Relaxed structures from a DFT study of cyclo[C(CHC)CHCHCHCH] adsorbed on Rh(111) precovered with 4.0 CO per nm²

They can include metastable forms and reference structures, such as a clean host or a free molecule. Learned potentials proposed many of the starting structures, and made any amorphous part.

A slab (C11H5O4Rh64), relaxed in rev-vdW-DF2 with the first 32 atoms held:
84
Lattice="10.7803 0 0 -5.3901 9.336 0 0 0 22.5" pbc="T T F"
Rh 0 1.556 6
Rh 2.695 1.556 6
Rh 5.39 1.556 6
Rh 8.085 1.556 6
Rh -1.347 3.89 6
Rh 1.347 3.89 6
Rh 4.043 3.89 6
Rh 6.738 3.89 6
Rh -2.695 6.224 6
Rh 0 6.224 6
Rh 2.695 6.224 6
Rh 5.39 6.224 6
Rh -4.043 8.558 6
Rh -1.348 8.558 6
Rh 1.348 8.558 6
Rh 4.043 8.558 6
Rh 1.347 0.778 8.2
Rh 4.043 0.778 8.2
Rh 6.738 0.778 8.2
Rh 9.433 0.778 8.2
Rh 0 3.112 8.2
Rh 2.695 3.112 8.2
Rh 5.39 3.112 8.2
Rh 8.085 3.112 8.2
Rh -1.347 5.446 8.2
Rh 1.347 5.446 8.2
Rh 4.043 5.446 8.2
Rh 6.738 5.446 8.2
Rh -2.695 7.78 8.2
Rh 0 7.78 8.2
Rh 2.695 7.78 8.2
Rh 5.39 7.78 8.2
Rh 2.685 9.327 10.349
Rh 2.688 -0.001 10.369
Rh 1.345 2.344 10.351
Rh 4.027 2.341 10.361
Rh 6.733 2.333 10.369
Rh 9.427 2.342 10.364
Rh -2.688 4.671 10.385
Rh -0.002 4.67 10.376
Rh 2.708 4.674 10.355
Rh 5.397 4.659 10.361
Rh -1.35 7.022 10.391
Rh 1.338 7.004 10.372
Rh 4.039 6.997 10.368
Rh 6.736 7.001 10.371
Rh -5.379 9.32 10.374
Rh -0.02 9.325 10.385
Rh -0.047 1.518 12.543
Rh 4.017 3.913 12.5
Rh 8.07 1.511 12.585
Rh 2.716 1.594 12.565
Rh 5.381 1.579 12.566
Rh 1.362 3.906 12.609
Rh -2.698 6.21 12.586
Rh 5.383 6.214 12.584
Rh -0.018 6.264 12.583
Rh -4.051 8.561 12.574
Rh 1.32 8.578 12.58
Rh 4.027 8.577 12.574
Rh 6.745 3.902 12.699
Rh 2.671 6.218 12.712
Rh -1.407 8.604 12.735
Rh -1.293 3.885 12.801
C 0.189 3.036 13.903
C 6.705 2.211 13.982
C 4.136 6.989 13.988
C 1.194 7.064 14.004
C -2.61 4.796 14.089
C 1.584 1.032 14.637
C 0.339 1.82 14.648
C 2.962 1.486 14.67
C -3.797 8.891 14.668
C 3.829 0.293 14.777
C -2.392 8.467 14.784
H 3.256 2.459 15.068
H 4.831 0.333 15.204
O 6.7 2.124 15.171
O 1.099 7.143 15.186
O 4.215 7.101 15.171
H -2.101 7.507 15.212
H -4.603 8.333 15.153
H -0.475 1.464 15.292
O -2.691 4.94 15.265

A slab (C11H5O4Rh64), relaxed in rev-vdW-DF2 with the first 32 atoms held:
84
Lattice="10.7803 0 0 -5.3901 9.336 0 0 0 22.5" pbc="T T F"
Rh 0 1.556 6
Rh 2.695 1.556 6
Rh 5.39 1.556 6
Rh 8.085 1.556 6
Rh -1.347 3.89 6
Rh 1.347 3.89 6
Rh 4.043 3.89 6
Rh 6.738 3.89 6
Rh -2.695 6.224 6
Rh 0 6.224 6
Rh 2.695 6.224 6
Rh 5.39 6.224 6
Rh -4.043 8.558 6
Rh -1.348 8.558 6
Rh 1.348 8.558 6
Rh 4.043 8.558 6
Rh 1.347 0.778 8.2
Rh 4.043 0.778 8.2
Rh 6.738 0.778 8.2
Rh 9.433 0.778 8.2
Rh 0 3.112 8.2
Rh 2.695 3.112 8.2
Rh 5.39 3.112 8.2
Rh 8.085 3.112 8.2
Rh -1.347 5.446 8.2
Rh 1.347 5.446 8.2
Rh 4.043 5.446 8.2
Rh 6.738 5.446 8.2
Rh -2.695 7.78 8.2
Rh 0 7.78 8.2
Rh 2.695 7.78 8.2
Rh 5.39 7.78 8.2
Rh 5.393 0.012 10.348
Rh 0.002 0.004 10.389
Rh 2.683 -0.001 10.382
Rh -1.332 2.323 10.387
Rh 1.344 2.327 10.364
Rh 4.051 2.322 10.368
Rh 6.754 2.33 10.368
Rh 0.001 4.672 10.361
Rh 2.695 4.673 10.357
Rh 5.383 4.665 10.361
Rh 8.079 4.668 10.367
Rh -4.042 7.01 10.373
Rh -1.356 7.002 10.361
Rh 1.347 7.01 10.384
Rh 4.034 6.999 10.368
Rh 2.694 9.333 10.374
Rh 2.675 1.598 12.535
Rh -2.714 6.233 12.492
Rh 0.044 1.511 12.647
Rh 5.368 1.564 12.6
Rh 8.118 1.587 12.591
Rh 1.358 3.901 12.572
Rh 4.02 3.886 12.583
Rh -0.041 6.194 12.583
Rh 2.682 6.241 12.599
Rh 5.394 6.203 12.588
Rh -1.384 8.513 12.578
Rh 4.001 8.56 12.593
Rh -1.359 3.881 12.667
Rh 6.734 3.869 12.694
Rh -4.101 8.488 12.694
Rh 1.33 8.568 12.728
C 5.311 0.09 13.868
C 0.031 4.686 13.991
C 5.353 4.683 14.006
C 8.1 3.084 14.083
C 2.66 7.732 14.054
C 2.4 1.359 14.601
C 0.914 1.267 14.662
C -1.089 8.852 14.707
C -2.459 9.327 14.688
C -3.599 8.415 14.807
C -4.802 9.189 14.792
H 2.934 2.182 15.088
H 5.013 8.82 15.136
H 0.329 2.03 15.188
O 0.137 4.714 15.178
O 5.24 4.739 15.189
H -3.515 7.391 15.175
O 2.791 7.691 15.235
O 8.116 2.961 15.261
H -0.858 7.962 15.304

A slab (C11H5O4Rh64), relaxed in rev-vdW-DF2 with the first 32 atoms held:
84
Lattice="10.7803 0 0 -5.3901 9.336 0 0 0 22.5" pbc="T T F"
Rh 0 1.556 6
Rh 2.695 1.556 6
Rh 5.39 1.556 6
Rh 8.085 1.556 6
Rh -1.347 3.89 6
Rh 1.347 3.89 6
Rh 4.043 3.89 6
Rh 6.738 3.89 6
Rh -2.695 6.224 6
Rh 0 6.224 6
Rh 2.695 6.224 6
Rh 5.39 6.224 6
Rh -4.043 8.558 6
Rh -1.348 8.558 6
Rh 1.348 8.558 6
Rh 4.043 8.558 6
Rh 1.347 0.778 8.2
Rh 4.043 0.778 8.2
Rh 6.738 0.778 8.2
Rh 9.433 0.778 8.2
Rh 0 3.112 8.2
Rh 2.695 3.112 8.2
Rh 5.39 3.112 8.2
Rh 8.085 3.112 8.2
Rh -1.347 5.446 8.2
Rh 1.347 5.446 8.2
Rh 4.043 5.446 8.2
Rh 6.738 5.446 8.2
Rh -2.695 7.78 8.2
Rh 0 7.78 8.2
Rh 2.695 7.78 8.2
Rh 5.39 7.78 8.2
Rh 2.697 4.656 10.347
Rh 5.383 0.001 10.364
Rh -1.352 2.345 10.361
Rh 1.342 2.333 10.373
Rh 4.026 2.329 10.369
Rh 6.722 2.336 10.366
Rh -2.688 4.662 10.364
Rh 0.01 4.662 10.38
Rh 5.372 4.669 10.36
Rh -4.05 7.015 10.366
Rh -1.354 7.005 10.363
Rh 1.345 7.01 10.359
Rh 4.037 7.016 10.386
Rh -2.722 9.329 10.397
Rh 2.695 9.335 10.373
Rh 5.39 9.335 10.392
Rh -1.354 3.902 12.508
Rh 5.42 6.21 12.53
Rh 1.337 8.57 12.496
Rh -0.027 1.591 12.593
Rh 8.062 1.575 12.597
Rh 4.064 3.907 12.59
Rh 6.72 3.906 12.592
Rh -2.712 6.209 12.582
Rh -0.028 6.252 12.59
Rh 2.655 6.281 12.578
Rh -4.13 8.513 12.643
Rh 2.681 1.523 12.667
Rh 5.36 1.553 12.68
Rh 1.336 3.906 12.723
Rh -1.361 8.574 12.666
Rh 3.984 8.646 12.711
C 2.81 4.7 13.836
C 1.276 2.28 14.045
C 6.769 2.36 14.005
C -1.366 6.949 13.995
C 3.997 0.764 14.124
C 5.317 6.577 14.595
C 2.784 5.828 14.711
C 3.864 6.789 14.691
C 5.965 7.918 14.655
C 3.627 8.226 14.819
C 4.887 8.894 14.797
H 5.768 5.711 15.09
H 10.432 0.574 15.151
O 1.208 2.247 15.233
O 6.848 2.427 15.19
O -1.402 6.856 15.182
H -3.867 8.053 15.189
H 2.69 8.654 15.182
O 3.998 0.758 15.305
H 1.894 6.044 15.313

A slab (C11H5O4Rh64), relaxed in rev-vdW-DF2 with the first 32 atoms held:
84
Lattice="10.7803 0 0 -5.3901 9.336 0 0 0 22.5" pbc="T T F"
Rh 0 1.556 6
Rh 2.695 1.556 6
Rh 5.39 1.556 6
Rh 8.085 1.556 6
Rh -1.347 3.89 6
Rh 1.347 3.89 6
Rh 4.043 3.89 6
Rh 6.738 3.89 6
Rh -2.695 6.224 6
Rh 0 6.224 6
Rh 2.695 6.224 6
Rh 5.39 6.224 6
Rh -4.043 8.558 6
Rh -1.348 8.558 6
Rh 1.348 8.558 6
Rh 4.043 8.558 6
Rh 1.347 0.778 8.2
Rh 4.043 0.778 8.2
Rh 6.738 0.778 8.2
Rh 9.433 0.778 8.2
Rh 0 3.112 8.2
Rh 2.695 3.112 8.2
Rh 5.39 3.112 8.2
Rh 8.085 3.112 8.2
Rh -1.347 5.446 8.2
Rh 1.347 5.446 8.2
Rh 4.043 5.446 8.2
Rh 6.738 5.446 8.2
Rh -2.695 7.78 8.2
Rh 0 7.78 8.2
Rh 2.695 7.78 8.2
Rh 5.39 7.78 8.2
Rh 1.347 2.344 10.349
Rh 2.71 4.678 10.344
Rh 2.69 0 10.37
Rh -1.354 2.344 10.364
Rh 4.031 2.342 10.362
Rh 6.73 2.33 10.367
Rh -2.689 4.671 10.385
Rh -0.004 4.671 10.374
Rh 5.389 4.665 10.365
Rh -1.353 7.032 10.392
Rh 1.341 7.007 10.376
Rh 4.034 7.003 10.365
Rh 6.737 6.999 10.386
Rh -5.379 9.318 10.369
Rh -0.017 9.329 10.387
Rh 2.687 9.327 10.355
Rh -0.049 1.507 12.532
Rh 3.978 3.907 12.498
Rh 8.065 1.534 12.588
Rh 2.716 1.593 12.563
Rh 5.384 1.58 12.571
Rh 1.366 3.906 12.602
Rh -2.683 6.179 12.59
Rh -0.05 6.245 12.591
Rh -4.057 8.581 12.572
Rh 1.316 8.575 12.584
Rh 4.027 8.567 12.565
Rh -1.282 3.882 12.731
Rh 6.744 3.894 12.674
Rh 2.668 6.22 12.718
Rh 5.391 6.205 12.666
Rh -1.413 8.602 12.735
C 0.158 3.053 13.875
C 6.746 2.291 13.997
C 4.114 7.008 14.034
C 1.177 7.069 13.998
C 6.755 5.42 14.075
C 1.567 1.061 14.633
C 0.314 1.842 14.63
C 2.945 1.512 14.67
C -3.815 8.92 14.662
C 3.811 0.32 14.775
C -2.41 8.494 14.778
H 3.243 2.488 15.061
H 4.814 0.359 15.201
O 6.719 2.171 15.181
O 1.068 7.136 15.181
O 4.118 7.189 15.208
H -2.121 7.535 15.208
H -4.619 8.364 15.153
H -0.498 1.48 15.273
O 6.861 5.513 15.252

A slab (C11H5O4Rh64), relaxed in rev-vdW-DF2 with the first 32 atoms held:
84
Lattice="10.7803 0 0 -5.3901 9.336 0 0 0 22.5" pbc="T T F"
Rh 0 1.556 6
Rh 2.695 1.556 6
Rh 5.39 1.556 6
Rh 8.085 1.556 6
Rh -1.347 3.89 6
Rh 1.347 3.89 6
Rh 4.043 3.89 6
Rh 6.738 3.89 6
Rh -2.695 6.224 6
Rh 0 6.224 6
Rh 2.695 6.224 6
Rh 5.39 6.224 6
Rh -4.043 8.558 6
Rh -1.348 8.558 6
Rh 1.348 8.558 6
Rh 4.043 8.558 6
Rh 1.347 0.778 8.2
Rh 4.043 0.778 8.2
Rh 6.738 0.778 8.2
Rh 9.433 0.778 8.2
Rh 0 3.112 8.2
Rh 2.695 3.112 8.2
Rh 5.39 3.112 8.2
Rh 8.085 3.112 8.2
Rh -1.347 5.446 8.2
Rh 1.347 5.446 8.2
Rh 4.043 5.446 8.2
Rh 6.738 5.446 8.2
Rh -2.695 7.78 8.2
Rh 0 7.78 8.2
Rh 2.695 7.78 8.2
Rh 5.39 7.78 8.2
Rh 6.739 2.335 10.343
Rh -2.672 4.674 10.327
Rh 2.69 0.001 10.362
Rh 5.39 0.016 10.403
Rh 8.077 0.005 10.385
Rh 10.775 0.003 10.36
Rh 1.333 2.327 10.358
Rh 4.045 2.34 10.365
Rh 9.427 2.32 10.383
Rh 0 4.671 10.364
Rh 2.701 4.68 10.372
Rh 5.381 4.666 10.363
Rh -1.347 7.01 10.366
Rh 1.367 6.998 10.395
Rh 4.035 6.995 10.395
Rh 6.731 6.99 10.373
Rh -0.02 1.547 12.515
Rh 6.791 3.943 12.508
Rh -2.724 6.215 12.499
Rh 2.659 1.55 12.58
Rh 5.332 1.606 12.604
Rh -1.342 3.905 12.587
Rh 1.325 3.873 12.573
Rh 3.98 3.868 12.615
Rh 2.741 6.179 12.636
Rh -4.068 8.544 12.595
Rh 4.044 8.569 12.596
Rh -0.011 6.242 12.665
Rh 5.407 6.222 12.683
Rh 1.335 8.521 12.665
Rh -1.355 8.552 12.684
Rh 8.075 1.559 12.772
C 6.689 2.505 13.827
C 2.641 0.012 14.001
C -0.014 4.63 13.992
C -0.031 7.79 14.118
C 2.747 9.233 14.064
C 5.529 2.571 14.648
C 4.854 3.899 14.626
C 3.449 4.221 14.708
C 5.6 5.186 14.656
C 3.287 5.692 14.697
C 4.647 6.256 14.746
H 2.676 3.54 15.068
H 6.616 5.242 15.053
O 2.55 0.104 15.184
O 0.033 4.53 15.177
H 2.467 6.168 15.249
H 4.857 7.228 15.192
O 2.826 9.141 15.247
O -0.013 7.786 15.3
H 5.264 1.821 15.403
